Relaxed crystal structures

NdAg8Zn4 (I4/mmm), relaxed in r2SCAN:
{"group": "I4/mmm", "cell": {"a": 9.369, "c": 5.179}, "sites": [["Nd", "2a", 0, 0, 0], ["Ag", "8i", 0.3497, 0, 0], ["Ag", "8j", 0.2824, 0.5, 0], ["Zn", "8f", 0.25, 0.25, 0.25]]}

ZrAgZn (I4mm), relaxed in r2SCAN:
{"group": "I4mm", "cell": {"a": 3.081, "c": 11.329}, "sites": [["Zr", "2a", 0, 0, 0], ["Ag", "2a", 0, 0, 0.689], ["Zn", "2a", 0, 0, 0.3312]]}

SmAg2Zn3 (P6/mmm), relaxed in r2SCAN:
{"group": "P6/mmm", "cell": {"a": 5.333, "c": 4.448}, "sites": [["Sm", "1a", 0, 0, 0], ["Ag", "2c", "1/3", "2/3", 0], ["Zn", "3g", 0.5, 0, 0.5]]}

Ba3Ag3Zn (C2/m), relaxed in r2SCAN:
{"group": "C2/m", "cell": {"a": 12.367, "b": 4.68, "c": 17.042, "beta": 109.53}, "sites": [["Ba", "4i", 0.0348, 0, 0.2697], ["Ba", "4i", 0.1737, 0, 0.578], ["Ba", "4i", 0.3244, 0, 0.9002], ["Ag", "4i", 0.0617, 0, 0.942], ["Ag", "4i", 0.3319, 0, 0.2618], ["Ag", "4i", 0.4698, 0, 0.5775], ["Zn", "4i", 0.3953, 0, 0.1195]]}

Ba3Ag3Zn (Cmcm), relaxed in r2SCAN:
{"group": "Cmcm", "cell": {"a": 4.644, "b": 12.153, "c": 15.804}, "sites": [["Ba", "8f", 0, 0.2723, 0.1025], ["Ba", "4c", 0, -0.0072, 0.25], ["Ag", "8f", 0, 0.5576, 0.0813], ["Ag", "4c", 0, 0.692, 0.25], ["Zn", "4a", 0, 0, 0]]}

CaAg10Zn2 (C2/m), no spin, relaxed in r2SCAN:
{"group": "C2/m", "cell": {"a": 10.668, "b": 9.441, "c": 5.279, "beta": 117.22}, "sites": [["Ca", "2a", 0, 0, 0], ["Ag", "4i", 0.3533, 0, 0.3362], ["Ag", "4g", 0, 0.3522, 0], ["Ag", "4i", 0.7835, 0, 0.3076], ["Ag", "4h", 0, 0.7827, 0.5], ["Ag", "4e", 0.25, 0.25, 0], ["Zn", "4f", 0.25, 0.25, 0.5]]}
